Relaxed point defects in Ag2CdSnTe4 (I-42m)

Each is one defect in a periodic cell, named by the atoms that it adds and removes. Nearby atoms may have rearranged, and its site needn't be the most stable one. Unless it was free, the lattice is the bulk crystal's, which may come from another functional.

One interstitial Zn atom (Ag12Cd6Sn6Te24Zn, charge +1, atomic moments summing to 0.6 μB), relaxed in r2SCAN:
49
Lattice="3.2289 -9.6866 -6.5151 3.2289 9.6866 -6.5151 9.6866 -3.2289 6.5151" pbc="T T T"
Ag 9.569 0.015 -9.821
Ag 6.518 -3.167 -9.579
Te 8.103 -4.912 -8.175
Te 4.792 -1.532 -8.191
Te 11.243 -1.502 -8.2
Te 8 1.594 -8.173
Te 4.877 4.875 -8.207
Cd 3.235 -9.617 -6.496
Sn 6.452 -6.455 -6.538
Cd 9.653 -3.167 -6.513
Sn 6.452 -0.021 -6.511
Cd 9.648 3.178 -6.474
Sn 6.426 6.431 -6.48
Cd 3.463 3.212 -6.426
Te 4.871 -4.885 -4.87
Te 7.985 -8.035 -4.819
Te 7.999 -1.6 -4.831
Te 14.494 -1.537 -4.826
Te 11.357 1.59 -4.825
Te 8.119 4.939 -4.812
Te 4.803 8.007 -4.843
Te 11.16 -4.699 -4.706
Te 4.936 1.519 -4.748
Ag 3.242 -6.435 -3.256
Ag 6.425 -3.249 -3.278
Ag 12.899 -3.153 -3.279
Ag 9.661 0.007 -3.349
Ag 6.505 3.277 -3.325
Ag 9.658 -6.481 -3.236
Ag 3.186 0.012 -3.215
Ag 9.627 6.529 -3.117
Te 11.39 4.961 -1.769
Te 11.259 -8.13 -1.721
Te 8.001 -4.883 -1.707
Te 4.733 -1.715 -1.713
Te 1.622 1.673 -1.689
Te 11.184 -1.558 -1.5
Te 8.13 1.582 -1.547
Cd 6.221 0.002 -0.058
Sn 9.675 -9.69 -0.016
Cd 12.912 -6.51 -0.039
Sn 9.657 -3.433 -0.02
Sn 9.684 3.533 0.047
Zn 9.69 0.108 0.141
Te 8.095 -1.655 1.549
Te 11.355 1.658 1.618
Te 11.325 -4.855 1.678
Ag 9.7 0.017 3.182
Ag 9.701 -6.454 3.251

One interstitial Zn atom (Ag32Cd16Sn16Te64Zn, charge +2), relaxed in r2SCAN:
129
Lattice="12.9154 12.9154 0 -12.9154 12.9154 0 0 12.9154 13.0303" pbc="T T T"
Cd 0.017 0.087 0.032
Sn -3.221 3.272 0.032
Sn 3.216 3.256 0.04
Cd -6.436 6.481 0.04
Cd -0.011 6.478 0.025
Cd 6.193 6.479 0.026
Sn -9.66 9.718 0.046
Sn -3.228 9.69 0.031
Sn 3.216 9.709 0.024
Sn 9.702 9.959 0.029
Cd -6.469 12.868 0.047
Cd 0.018 12.87 0.019
Cd 6.457 12.992 0.024
Sn -3.232 15.914 0.03
Sn 3.252 16.17 0.024
Cd 0.28 19.413 0.042
Zn -3.21 19.388 0.163
Te -4.825 17.689 1.587
Te -1.618 21.094 1.595
Te 1.627 4.829 1.704
Te -1.65 8.105 1.701
Te -4.828 11.242 1.717
Te 1.648 11.269 1.718
Te -8.076 14.585 1.686
Te 4.801 14.577 1.709
Te 11.282 14.604 1.707
Te 8.103 17.744 1.714
Te 4.816 21.027 1.709
Te 1.612 24.196 1.688
Te 4.783 8.161 1.762
Te 8.068 11.363 1.768
Te -1.616 14.478 1.755
Te 1.66 17.69 1.763
Ag -3.216 19.402 3.21
Ag -3.218 6.47 3.28
Ag 3.188 6.478 3.276
Ag -0.008 9.689 3.269
Ag -9.677 12.933 3.25
Ag -3.231 12.853 3.306
Ag 3.23 12.931 3.276
Ag 9.704 13.002 3.304
Ag -0.023 16.127 3.328
Ag 6.463 16.161 3.27
Ag 3.278 19.366 3.28
Ag -6.444 22.65 3.334
Ag 6.449 22.6 3.324
Ag 0.015 29.084 3.318
Ag -6.527 16.09 3.422
Ag 0.141 22.724 3.491
Te -1.594 17.821 4.827
Te -4.851 20.951 4.826
Te 1.578 8.06 4.875
Te -1.559 11.311 4.884
Te 4.874 11.363 4.874
Te -4.836 14.476 4.881
Te 1.6 14.501 4.865
Te 8.046 14.539 4.882
Te -8.064 17.831 4.877
Te 4.905 17.789 4.88
Te 11.339 17.809 4.876
Te 1.643 20.924 4.887
Te 8.066 20.957 4.871
Te -1.603 24.298 4.901
Te 4.875 24.263 4.871
Te 1.607 27.42 4.866
Sn -0.004 12.943 6.54
Cd -3.23 16.188 6.533
Cd 3.233 16.164 6.543
Sn -6.439 19.389 6.533
Sn -0.015 19.396 6.537
Sn 6.475 19.392 6.544
Cd -9.68 22.614 6.539
Cd -3.219 22.59 6.542
Cd 9.69 22.605 6.55
Sn -6.442 25.854 6.545
Sn 0.002 32.31 6.546
Cd 3.243 22.629 6.567
Sn 6.441 25.85 6.561
Sn 0.026 25.867 6.571
Cd -3.211 29.088 6.55
Cd 3.234 29.07 6.561
Te 1.598 11.364 8.206
Te 4.866 14.496 8.22
Te -1.573 14.551 8.199
Te -4.876 17.801 8.215
Te 1.548 17.781 8.199
Te 8.025 17.777 8.24
Te 4.871 20.933 8.235
Te -8.013 20.981 8.199
Te -1.594 20.955 8.228
Te 11.362 20.99 8.246
Te -4.891 24.216 8.2
Te 1.588 24.257 8.245
Te 8.065 24.267 8.224
Te -1.607 27.425 8.248
Te 1.594 30.747 8.231
Te 4.864 27.422 8.251
Ag 9.68 19.399 9.703
Ag 6.415 22.646 9.725
Ag 0.029 9.749 9.794
Ag -3.231 13.004 9.762
Ag -6.454 16.17 9.803
Ag 0.005 16.159 9.83
Ag -9.622 19.391 9.783
Ag -3.231 19.379 9.809
Ag 3.171 19.379 9.768
Ag -6.448 22.603 9.828
Ag 0.01 22.593 9.795
Ag -9.679 25.842 9.808
Ag -3.219 25.762 9.763
Ag -6.454 29.031 9.8
Ag 0.038 29.073 9.752
Ag 3.227 25.845 9.858
Te 4.785 17.706 11.326
Te 11.322 24.293 11.321
Te -4.836 27.381 11.336
Te 1.712 33.987 11.331
Te 1.675 14.579 11.376
Te -1.634 17.746 11.38
Te -4.798 21.017 11.386
Te 1.656 21.017 11.39
Te -8.097 24.187 11.373
Te -1.632 24.164 11.38
Te 4.858 24.181 11.405
Te 1.62 27.509 11.41
Te 8.117 27.51 11.386
Te 4.836 30.665 11.392
Te 8.18 20.998 11.547
Te -1.706 30.687 11.549

One interstitial Al atom (Ag12AlCd6Sn6Te24, charge +3), relaxed in r2SCAN:
49
Lattice="3.2289 -9.6866 -6.5151 3.2289 9.6866 -6.5151 9.6866 -3.2289 6.5151" pbc="T T T"
Ag 9.53 -0.04 -9.854
Ag 6.659 -3.101 -9.419
Te 11.248 -1.482 -8.198
Te 8.036 1.567 -8.181
Te 4.918 4.919 -8.237
Te 8.185 -4.948 -8.14
Te 4.802 -1.556 -8.143
Cd 3.267 -9.583 -6.496
Sn 6.466 -6.438 -6.519
Cd 3.249 -3.301 -6.491
Cd 9.691 -3.139 -6.494
Sn 6.494 -0.021 -6.51
Sn 12.912 -0.014 -6.513
Cd 9.687 3.135 -6.5
Cd 3.588 3.204 -6.508
Sn 6.456 6.453 -6.481
Te 8.212 4.978 -4.872
Te 4.765 7.965 -4.864
Te 7.953 -8.034 -4.772
Te 4.897 -4.891 -4.836
Te 11.243 -4.825 -4.767
Te 8.021 -1.596 -4.789
Te 14.571 -1.488 -4.829
Te 4.949 1.518 -4.755
Te 11.372 1.584 -4.815
Ag 13.119 -3.33 -3.504
Ag 6.454 3.41 -3.517
Ag 6.433 -3.248 -3.266
Ag 9.704 -0.002 -3.327
Ag 9.637 -6.488 -3.24
Ag 3.298 -6.425 -3.198
Ag 3.23 0.027 -3.188
Ag 9.588 6.471 -3.018
Te 11.228 -8.065 -1.656
Te 8.021 -4.877 -1.728
Te 4.772 -1.696 -1.713
Te 1.664 1.688 -1.701
Te 11.4 4.905 -1.741
Te 11.232 -1.608 -1.497
Te 8.178 1.64 -1.513
Sn 9.684 -3.516 0.001
Cd 6.139 0.013 0.009
Al 9.718 0.03 -0.016
Sn 9.708 3.552 -0.011
Te 8.196 -1.573 1.507
Te 11.217 1.642 1.499
Te 11.365 -4.839 1.737
Ag 9.72 -6.459 3.21
Ag 9.669 0.06 3.378

One interstitial Al atom (Ag12AlCd6Sn6Te24, charge +1), relaxed in r2SCAN:
49
Lattice="3.2289 -9.6866 -6.5151 3.2289 9.6866 -6.5151 9.6866 -3.2289 6.5151" pbc="T T T"
Ag 6.452 -3.178 -9.601
Te 11.219 -1.397 -8.26
Te 8.069 -4.914 -8.231
Te 4.749 -1.513 -8.233
Te 7.975 1.625 -8.181
Te 4.839 4.871 -8.195
Cd 9.632 -3.111 -6.65
Sn 6.463 -6.447 -6.538
Cd 16.108 -3.171 -6.49
Sn 6.458 -0.045 -6.543
Cd 9.627 3.167 -6.453
Sn 6.39 6.426 -6.476
Cd 3.533 3.131 -6.407
Te 4.887 -4.853 -4.891
Te 8.017 -1.618 -4.885
Te 8.004 -8.017 -4.824
Te 14.514 -1.468 -4.839
Te 11.342 1.607 -4.799
Te 8.126 4.974 -4.817
Te 4.764 7.993 -4.837
Te 11.005 -4.54 -4.712
Te 4.97 1.451 -4.737
Ag 6.276 -9.61 -3.379
Ag 12.945 -3.178 -3.429
Ag 9.594 0.036 -3.367
Ag 6.466 3.316 -3.4
Ag 3.254 -6.368 -3.261
Ag 9.669 -6.442 -3.252
Ag 6.471 -3.239 -3.296
Ag 3.177 -0.031 -3.247
Ag 12.87 3.256 -3.193
Ag 9.584 6.619 -3.147
Te 11.348 5.072 -1.821
Te 11.238 -8.091 -1.716
Te 7.971 -4.901 -1.688
Te 4.706 -1.768 -1.738
Te 1.676 1.591 -1.624
Te 11.163 -1.551 -1.52
Te 8.104 1.589 -1.522
Cd 6.145 -0.006 -0.112
Sn 9.651 -9.654 -0.014
Cd 12.912 -6.491 -0.049
Sn 9.65 -3.471 -0.024
Al 9.715 0.131 0.018
Sn 9.681 3.643 0.154
Te 8.185 -1.543 1.494
Te 11.365 1.454 1.616
Te 11.299 -4.888 1.684
Ag 9.752 -0.004 3.402

One interstitial Al atom (Ag12AlCd6Sn6Te24, charge -1), loosely relaxed in r2SCAN:
49
Lattice="3.2289 -9.6866 -6.5151 3.2289 9.6866 -6.5151 9.6866 -3.2289 6.5151" pbc="T T T"
Ag 6.454 -3.26 -9.883
Ag 6.422 3.011 -9.87
Ag 9.671 -0.027 -9.766
Te 7.999 -4.962 -8.288
Te 11.421 -1.532 -8.27
Te 4.986 4.844 -8.326
Te 4.922 -1.647 -8.206
Te 8.08 1.585 -8.154
Cd 9.582 -3.072 -6.915
Sn 6.432 -6.488 -6.552
Cd 3.539 3.099 -6.643
Cd 3.275 -3.194 -6.465
Sn 6.481 0.011 -6.521
Sn 6.481 6.386 -6.526
Cd 9.681 3.096 -6.304
Te 8.006 -8.074 -4.873
Te 7.982 -1.649 -4.919
Te 4.91 8.012 -4.885
Te 4.831 -4.961 -4.847
Te 14.397 -1.799 -4.798
Te 11.305 1.363 -4.806
Te 4.904 1.484 -4.796
Te 8.007 4.833 -4.776
Te 10.446 -4.046 -4.427
Al 12.236 -5.822 -3.962
Ag 6.392 -3.268 -3.274
Ag 12.828 3.078 -3.317
Ag 9.418 -6.376 -3.246
Ag 9.627 -0.146 -3.23
Ag 3.163 -0.029 -3.198
Ag 6.515 3.105 -3.21
Ag 9.702 6.358 -3.189
Ag 12.825 -3.381 -3.13
Te 11.653 -7.663 -2.173
Te 1.553 1.625 -1.655
Te 11.28 4.679 -1.651
Te 4.819 -1.646 -1.642
Te 11.291 -1.632 -1.555
Te 8.194 1.594 -1.604
Te 7.916 -4.831 -1.48
Sn 9.946 -9.577 -0.115
Sn 9.691 -3.276 0.044
Cd 6.51 -0.02 0.017
Cd 12.846 6.383 0.021
Sn 9.844 3.07 0.145
Te 11.62 1.393 1.522
Te 11.247 -4.888 1.725
Te 8.087 -1.719 1.724
Ag 9.815 -0.04 3.035

One interstitial Al atom (Ag12AlCd6Sn6Te24, atomic moments summing to 0.6 μB), relaxed in r2SCAN:
49
Lattice="3.2289 -9.6866 -6.5151 3.2289 9.6866 -6.5151 9.6866 -3.2289 6.5151" pbc="T T T"
Ag 6.451 -3.185 -9.621
Te 11.229 -1.402 -8.259
Te 8.065 -4.914 -8.231
Te 4.749 -1.521 -8.243
Te 7.95 1.602 -8.181
Te 4.864 4.881 -8.181
Cd 9.626 -3.108 -6.654
Sn 6.453 -6.441 -6.531
Sn 6.436 -0.054 -6.53
Cd 9.616 3.178 -6.497
Sn 6.42 6.441 -6.482
Cd 3.532 3.138 -6.43
Te 4.873 -4.853 -4.899
Te 8.011 -1.622 -4.878
Te 14.506 -1.47 -4.854
Te 7.99 -8.013 -4.834
Te 11.321 1.627 -4.824
Te 8.12 4.959 -4.812
Te 4.769 7.998 -4.847
Te 10.989 -4.526 -4.709
Te 4.954 1.46 -4.735
Ag 6.28 -9.611 -3.374
Ag 12.933 -3.168 -3.418
Ag 9.61 0.032 -3.375
Ag 6.472 3.301 -3.385
Ag 3.248 -6.374 -3.263
Ag 9.657 -6.445 -3.268
Ag 6.461 -3.247 -3.292
Ag 3.176 -0.045 -3.244
Ag 12.871 3.235 -3.199
Ag 9.593 6.611 -3.16
Te 11.346 5.055 -1.826
Te 11.234 -8.072 -1.719
Te 7.93 -4.951 -1.724
Te 4.745 -1.738 -1.714
Te 1.679 1.6 -1.637
Te 11.219 -1.476 -1.534
Te 8.133 1.602 -1.526
Cd 12.914 -6.501 -0.055
Cd 6.175 0.022 -0.082
Cd 12.88 -12.856 0.001
Sn 9.649 -9.63 -0.018
Sn 9.655 -3.493 0.021
Al 9.717 0.1 0.026
Sn 9.692 3.637 0.182
Te 8.101 -1.444 1.53
Te 11.376 1.433 1.632
Te 11.381 -4.99 1.733
Ag 9.728 -0.009 3.402

One interstitial Al atom (Ag12AlCd6Sn6Te24, charge +2, atomic moments summing to 0.6 μB), relaxed in r2SCAN:
49
Lattice="3.2289 -9.6866 -6.5151 3.2289 9.6866 -6.5151 9.6866 -3.2289 6.5151" pbc="T T T"
Ag 9.541 -0.002 -9.858
Ag 6.61 -3.138 -9.479
Te 8.164 -4.943 -8.165
Te 4.797 -1.548 -8.181
Te 11.25 -1.464 -8.21
Te 8.029 1.583 -8.173
Te 4.891 4.881 -8.209
Cd 3.265 -9.601 -6.49
Sn 6.489 -6.45 -6.516
Cd 3.258 -3.297 -6.523
Cd 9.686 -3.14 -6.532
Sn 6.486 -0.035 -6.524
Sn 12.915 -0.008 -6.512
Cd 9.672 3.145 -6.468
Sn 6.438 6.43 -6.478
Cd 3.556 3.192 -6.426
Te 4.907 -4.888 -4.852
Te 7.994 -8.044 -4.79
Te 8.024 -1.608 -4.834
Te 14.568 -1.489 -4.828
Te 11.368 1.577 -4.806
Te 8.185 4.973 -4.84
Te 4.784 7.974 -4.848
Te 11.155 -4.711 -4.716
Te 4.973 1.486 -4.745
Ag 13.061 -3.269 -3.467
Ag 6.485 3.35 -3.453
Ag 6.458 -3.248 -3.278
Ag 9.665 -0.001 -3.334
Ag 9.655 -6.481 -3.23
Ag 3.294 -6.41 -3.211
Ag 3.221 0.002 -3.211
Ag 9.607 6.519 -3.056
Te 11.447 4.995 -1.8
Te 11.245 -8.089 -1.675
Te 8.005 -4.892 -1.702
Te 4.75 -1.737 -1.721
Te 1.691 1.651 -1.662
Te 11.217 -1.589 -1.496
Te 8.136 1.59 -1.525
Cd 6.162 -0.003 -0.055
Sn 9.681 -3.499 -0.006
Al 9.727 0.078 0
Sn 9.713 3.607 0.021
Te 8.211 -1.564 1.509
Te 11.292 1.579 1.55
Te 11.361 -4.864 1.706
Ag 9.716 -6.467 3.236
Ag 9.737 0.045 3.383

One interstitial P atom (Ag12Cd6PSn6Te24, charge -3), loosely relaxed in r2SCAN:
49
Lattice="3.2289 -9.6866 -6.5151 3.2289 9.6866 -6.5151 9.6866 -3.2289 6.5151" pbc="T T T"
Ag 6.149 -3.256 -9.849
Ag 9.319 -0.558 -9.48
Te 8.125 -4.551 -8.4
Te 4.821 -1.531 -8.147
Te 8.18 1.561 -8.146
Te 5.184 5.21 -7.943
Te 11.466 -1.52 -7.682
Cd 3.426 3.423 -6.681
Cd 3.385 -9.325 -6.556
Sn 6.721 -6.371 -6.573
Sn 6.5 0.023 -6.507
Cd 9.674 -3.304 -6.386
Cd 3.213 -3.214 -6.44
Sn 13.047 0.098 -6.111
Te 8.091 4.589 -5.032
Te 4.538 8.022 -4.979
Te 7.86 -8.648 -4.941
Te 4.839 -4.933 -4.937
Te 4.858 1.614 -4.907
Te 8.064 -1.548 -4.778
Te 11.226 -5.123 -4.741
Te 14.716 -1.527 -4.598
Te 11.478 1.853 -4.646
Ag 12.881 -3.313 -3.451
Ag 9.463 -6.996 -3.383
Ag 6.515 -3.43 -3.373
Ag 9.827 0.03 -3.342
Ag 3.104 0.078 -3.334
Ag 6.359 3.276 -3.269
Ag 3.334 -6.272 -2.966
Ag 9.313 6.077 -3.047
Te 4.928 -1.562 -2.019
Te 8.348 -4.842 -1.869
Te 1.654 1.899 -1.86
Te 11.552 -1.495 -1.837
Te 8.224 1.788 -1.806
Te 11.241 -8.157 -1.55
Te 11.32 4.981 -1.531
Cd 6.519 0.091 -0.39
Cd 6.772 -6.405 -0.132
Sn 9.744 -2.966 -0.064
Sn 9.748 3.267 0.016
Sn 3.714 -2.731 0.286
Te 11.238 -4.777 1.59
Te 7.505 -1.78 1.587
Te 11.119 1.453 1.63
P 4.935 -1.494 2.253
Ag 9.234 -0.172 3.073
Ag 9.9 -6.277 3.536

One interstitial P atom (Ag12Cd6PSn6Te24, charge -1), loosely relaxed in r2SCAN:
49
Lattice="3.2289 -9.6866 -6.5151 3.2289 9.6866 -6.5151 9.6866 -3.2289 6.5151" pbc="T T T"
Ag 6.586 -3.157 -9.778
Ag 6.473 3.197 -9.78
Te 4.942 4.929 -8.251
Te 8.082 -4.898 -8.228
Te 4.892 -1.649 -8.173
Te 11.426 -1.439 -8.154
Te 8.031 1.586 -8.132
Cd 9.647 -3.059 -6.681
Sn 6.342 -6.399 -6.617
Cd 3.359 3.188 -6.637
Sn 6.432 -0.022 -6.498
Cd 9.699 3.206 -6.46
Sn 12.974 0.095 -6.275
Te 7.891 -7.986 -4.943
Te 11.269 -4.517 -4.914
Te 7.926 -1.705 -4.877
Te 4.817 1.528 -4.857
Te 4.929 8.137 -4.889
Te 4.832 -4.861 -4.847
Te 8.082 4.942 -4.843
Te 14.526 -1.696 -4.724
Te 11.152 1.536 -4.673
Ag 9.786 -6.427 -3.54
Ag 6.438 3.234 -3.413
Ag 9.568 -0.221 -3.287
Ag 6.485 -9.637 -3.214
Ag 3.182 -0.032 -3.197
Ag 12.779 3.212 -3.186
Ag 6.414 -3.303 -3.132
Ag 12.914 -3.25 -3.104
Ag 9.722 6.448 -3.116
Te 8.16 1.691 -1.902
Te 8.161 -4.98 -1.753
Te 1.5 1.705 -1.798
Te 11.223 -8.153 -1.704
Te 11.222 -1.677 -1.614
Te 4.913 -1.531 -1.61
Te 11.174 4.737 -1.519
Cd 12.889 -6.512 -0.029
Sn 9.737 -3.416 0.003
Sn 3.286 -3.167 -0.024
Cd 6.679 0.187 0.041
Cd 12.846 6.466 -0.038
Sn 9.496 3.095 0.192
Te 8.142 -1.839 1.623
Te 11.585 1.642 1.589
Te 11.29 -4.954 1.737
P 8.12 1.679 1.86
Ag 9.72 0.112 2.968

One interstitial P atom (Ag12Cd6PSn6Te24, charge +1), loosely relaxed in r2SCAN:
49
Lattice="3.2289 -9.6866 -6.5151 3.2289 9.6866 -6.5151 9.6866 -3.2289 6.5151" pbc="T T T"
Ag 6.397 -3.216 -9.828
Ag 9.609 0.015 -9.716
Te 7.924 -4.948 -8.276
Te 4.867 -1.587 -8.215
Te 8.026 1.616 -8.196
Te 11.326 -1.592 -8.062
Te 4.928 4.92 -8.135
Cd 3.268 3.218 -6.561
Sn 6.399 -6.504 -6.495
Cd 3.258 -3.174 -6.469
Sn 6.464 -0.026 -6.545
Cd 9.427 -3.494 -6.424
Te 11.36 -4.859 -4.867
Te 8.086 -1.562 -4.856
Te 4.887 1.549 -4.878
Te 8.085 4.8 -4.85
Te 8.127 -8.071 -4.819
Te 4.882 -4.839 -4.849
Te 14.524 -1.567 -4.823
Te 11.356 1.562 -4.838
Te 4.822 8.049 -4.845
Ag 3.228 -6.389 -3.263
Ag 6.492 -3.219 -3.284
Ag 12.93 -3.21 -3.256
Ag 3.202 0.021 -3.294
Ag 6.419 3.228 -3.312
Ag 12.951 3.181 -3.257
Ag 9.728 -6.4 -3.242
Ag 9.755 -0.036 -3.235
Ag 9.7 6.371 -3.188
Te 8.136 1.684 -1.787
Te 11.335 -8.012 -1.679
Te 8.106 -4.8 -1.687
Te 11.283 -1.677 -1.656
Te 4.805 -1.628 -1.742
Te 1.61 1.644 -1.721
Te 11.308 4.792 -1.674
Cd 6.474 0.058 -0.207
Cd 12.912 -12.878 -0.023
Sn 9.825 -9.583 0.028
Cd 6.521 -6.481 -0.03
Sn 9.67 -3.233 0.047
Sn 9.683 3.212 -0.031
Sn 3.31 -3.176 0.057
Te 11.268 1.626 1.625
Te 11.27 -4.827 1.689
Te 8.032 -1.526 1.704
P 5.392 -1.073 2.501
Ag 9.695 0.064 3.267

One interstitial P atom (Ag12Cd6PSn6Te24, charge +3), loosely relaxed in r2SCAN:
49
Lattice="3.2289 -9.6866 -6.5151 3.2289 9.6866 -6.5151 9.6866 -3.2289 6.5151" pbc="T T T"
Ag 6.543 -3.118 -9.813
Te 7.961 -4.924 -8.272
Te 4.994 -1.488 -8.22
Te 8.153 1.656 -8.179
Te 4.898 4.909 -8.135
Te 11.084 -1.828 -7.894
Sn 6.243 -6.42 -6.697
Sn 6.558 0.078 -6.512
Cd 3.285 3.258 -6.454
Sn 12.802 -0.126 -6.289
Cd 9.21 -3.726 -6.093
Cd 3.716 -2.742 -6.114
Te 7.908 -7.924 -5.006
Te 4.908 -4.873 -4.802
Te 11.459 -4.827 -4.798
Te 8.142 -1.481 -4.793
Te 14.632 -1.528 -4.792
Te 4.949 1.606 -4.828
Te 11.368 1.656 -4.763
Te 8.11 4.957 -4.808
Te 4.978 8.125 -4.837
Ag 9.634 -6.376 -3.476
P 8.953 -10.415 -3.408
Ag 6.551 -3.189 -3.285
Ag 3.244 0.057 -3.284
Ag 6.521 3.283 -3.292
Ag 6.575 -9.629 -3.166
Ag 13.018 -3.127 -3.228
Ag 3.278 -6.385 -3.138
Ag 9.767 0.082 -3.142
Ag 12.949 3.25 -3.149
Te 10.564 -8.812 -2.257
Te 1.5 1.64 -1.815
Te 8.149 -4.865 -1.743
Te 4.828 -1.629 -1.742
Te 11.359 -1.595 -1.673
Te 8.079 1.677 -1.679
Te 11.268 4.865 -1.672
Sn 9.837 -3.338 -0.157
Cd 6.423 0.009 -0.064
Cd 6.526 -6.378 0.042
Sn 3.291 -3.186 -0.006
Cd 0.032 0.001 -0.003
Sn 9.692 3.228 -0.032
Te 8.191 -1.76 1.478
Te 11.266 -4.818 1.714
Te 11.341 1.757 1.668
Ag 9.749 -0.034 2.937
Ag 6.516 -3.118 3.327

One interstitial P atom (Ag12Cd6PSn6Te24, charge -2, atomic moments summing to 0.6 μB), loosely relaxed in r2SCAN:
49
Lattice="3.2289 -9.6866 -6.5151 3.2289 9.6866 -6.5151 9.6866 -3.2289 6.5151" pbc="T T T"
Ag 6.629 -3.153 -9.762
Te 8.109 -4.894 -8.21
Te 4.898 -1.659 -8.17
Te 11.447 -1.405 -8.164
Te 4.949 4.919 -8.244
Te 8.037 1.57 -8.143
Cd 9.673 -3.041 -6.695
Sn 6.284 -6.414 -6.641
Cd 3.352 3.195 -6.627
Sn 6.438 -0.031 -6.498
Cd 9.686 3.214 -6.474
Sn 12.985 0.127 -6.264
Te 7.924 -7.919 -4.978
Te 11.274 -4.497 -4.912
Te 7.939 -1.705 -4.873
Te 4.821 1.52 -4.857
Te 4.936 8.168 -4.889
Te 4.82 -4.829 -4.823
Te 8.085 4.945 -4.835
Te 14.536 -1.699 -4.728
Te 11.122 1.552 -4.664
Ag 9.803 -6.424 -3.533
Ag 6.441 3.231 -3.41
Ag 6.537 -9.588 -3.261
Ag 3.251 -6.493 -3.277
Ag 9.581 -0.239 -3.256
Ag 3.177 -0.042 -3.197
Ag 12.782 3.208 -3.177
Ag 6.412 -3.3 -3.125
Ag 12.928 -3.248 -3.104
Ag 9.743 6.459 -3.113
Te 1.441 1.656 -1.854
Te 8.163 1.684 -1.889
Te 8.132 -5.018 -1.788
Te 11.248 -8.142 -1.675
Te 11.234 -1.697 -1.592
Te 4.905 -1.532 -1.615
Te 11.149 4.707 -1.499
Cd 12.835 6.462 -0.066
Cd 12.881 -6.503 -0.01
Sn 9.69 -3.447 -0.005
Sn 3.276 -3.16 -0.012
Cd 6.648 0.184 0.032
Sn 9.476 3.069 0.245
Te 8.136 -1.829 1.599
Te 11.617 1.655 1.608
Te 11.282 -4.949 1.74
P 8.077 1.62 1.867
Ag 9.723 0.091 2.935

One interstitial P atom (Ag12Cd6PSn6Te24, atomic moments summing to 0.6 μB), loosely relaxed in r2SCAN:
49
Lattice="3.2289 -9.6866 -6.5151 3.2289 9.6866 -6.5151 9.6866 -3.2289 6.5151" pbc="T T T"
Ag 6.512 -3.262 -9.595
Te 11.172 -1.519 -8.24
Te 4.939 4.725 -8.204
Te 4.909 -1.519 -8.137
Te 7.9 -4.999 -7.971
Te 8.048 1.586 -7.975
Cd 9.597 -3.255 -6.535
Sn 12.809 0.041 -6.542
Sn 6.527 6.281 -6.457
Cd 3.243 3.2 -6.434
Cd 9.761 3.271 -6.375
Sn 6.436 -0.012 -6.31
Sn 6.195 -6.651 -6.247
Te 14.45 -1.546 -4.913
Te 8.253 -8.011 -4.774
Te 11.386 -4.776 -4.841
Te 4.839 -4.582 -4.794
Te 4.916 7.865 -4.841
Te 8.076 -1.623 -4.726
Te 4.82 1.573 -4.681
Te 11.337 1.59 -4.749
Te 8.06 4.773 -4.688
P 4.735 -8.135 -4.606
Ag 6.391 -9.549 -3.375
Ag 3.378 -6.481 -3.34
Ag 9.813 -6.347 -3.198
Ag 12.966 -3.167 -3.208
Ag 3.191 -0.117 -3.25
Ag 9.695 0.003 -3.188
Ag 6.481 -3.173 -3.079
Ag 6.366 3.237 -3.081
Ag 12.933 3.184 -3.11
Ag 9.637 6.473 -3.14
Te 1.637 1.647 -1.822
Te 11.276 -8.117 -1.653
Te 8.122 -4.823 -1.611
Te 4.763 -1.651 -1.557
Te 11.274 -1.641 -1.603
Te 8.122 1.658 -1.622
Te 11.299 4.849 -1.605
Cd 12.853 -6.362 -0.045
Cd 0.14 0.02 -0.004
Cd 6.507 -0.031 0.025
Sn 9.679 -3.22 0.068
Sn 9.714 3.244 0.051
Te 11.204 -4.865 1.711
Te 8.068 -1.679 1.731
Te 11.326 1.697 1.728
Ag 9.666 0.035 3.191

One interstitial P atom (Ag12Cd6PSn6Te24, charge +2, atomic moments summing to 0.6 μB), loosely relaxed in r2SCAN:
49
Lattice="3.2289 -9.6866 -6.5151 3.2289 9.6866 -6.5151 9.6866 -3.2289 6.5151" pbc="T T T"
Ag 6.392 -3.236 -9.766
Ag 9.639 0.017 -9.753
Te 7.947 -4.962 -8.263
Te 4.863 -1.563 -8.221
Te 8.049 1.613 -8.217
Te 4.912 4.902 -8.166
Te 11.307 -1.618 -8.041
Sn 6.471 -0.017 -6.554
Sn 6.335 -6.458 -6.536
Cd 3.251 -3.172 -6.493
Cd 3.263 3.23 -6.544
Cd 9.385 -3.526 -6.353
Te 8.03 -7.967 -4.857
Te 11.376 -4.853 -4.861
Te 4.919 1.585 -4.886
Te 4.887 -4.811 -4.833
Te 14.514 -1.562 -4.823
Te 8.083 -1.538 -4.847
Te 11.377 1.571 -4.843
Te 8.075 4.804 -4.845
Te 4.813 8.01 -4.829
Ag 3.243 -6.399 -3.274
Ag 9.701 -6.396 -3.274
Ag 6.482 -3.164 -3.257
Ag 3.275 0.042 -3.287
Ag 6.463 3.202 -3.268
Ag 12.912 -3.195 -3.246
Ag 9.748 -0.002 -3.244
Ag 9.732 6.409 -3.222
Te 11.333 -8.011 -1.736
Te 8.097 -4.79 -1.704
Te 4.818 -1.604 -1.673
Te 11.279 -1.643 -1.663
Te 1.614 1.616 -1.724
Te 8.121 1.641 -1.728
Te 11.308 4.804 -1.697
Cd 12.905 -12.875 -0.007
Sn 9.859 -9.55 0.022
Cd 6.542 -6.481 -0.033
Sn 9.726 -3.274 -0.019
Sn 3.279 -3.207 0.026
Cd 6.474 0.056 -0.046
Sn 9.679 3.22 -0.041
Te 11.281 1.655 1.623
Te 11.304 -4.788 1.694
Te 8.158 -1.61 1.661
P 5.14 -1.343 2.48
Ag 9.743 -6.472 3.236
Ag 9.727 0.047 3.247
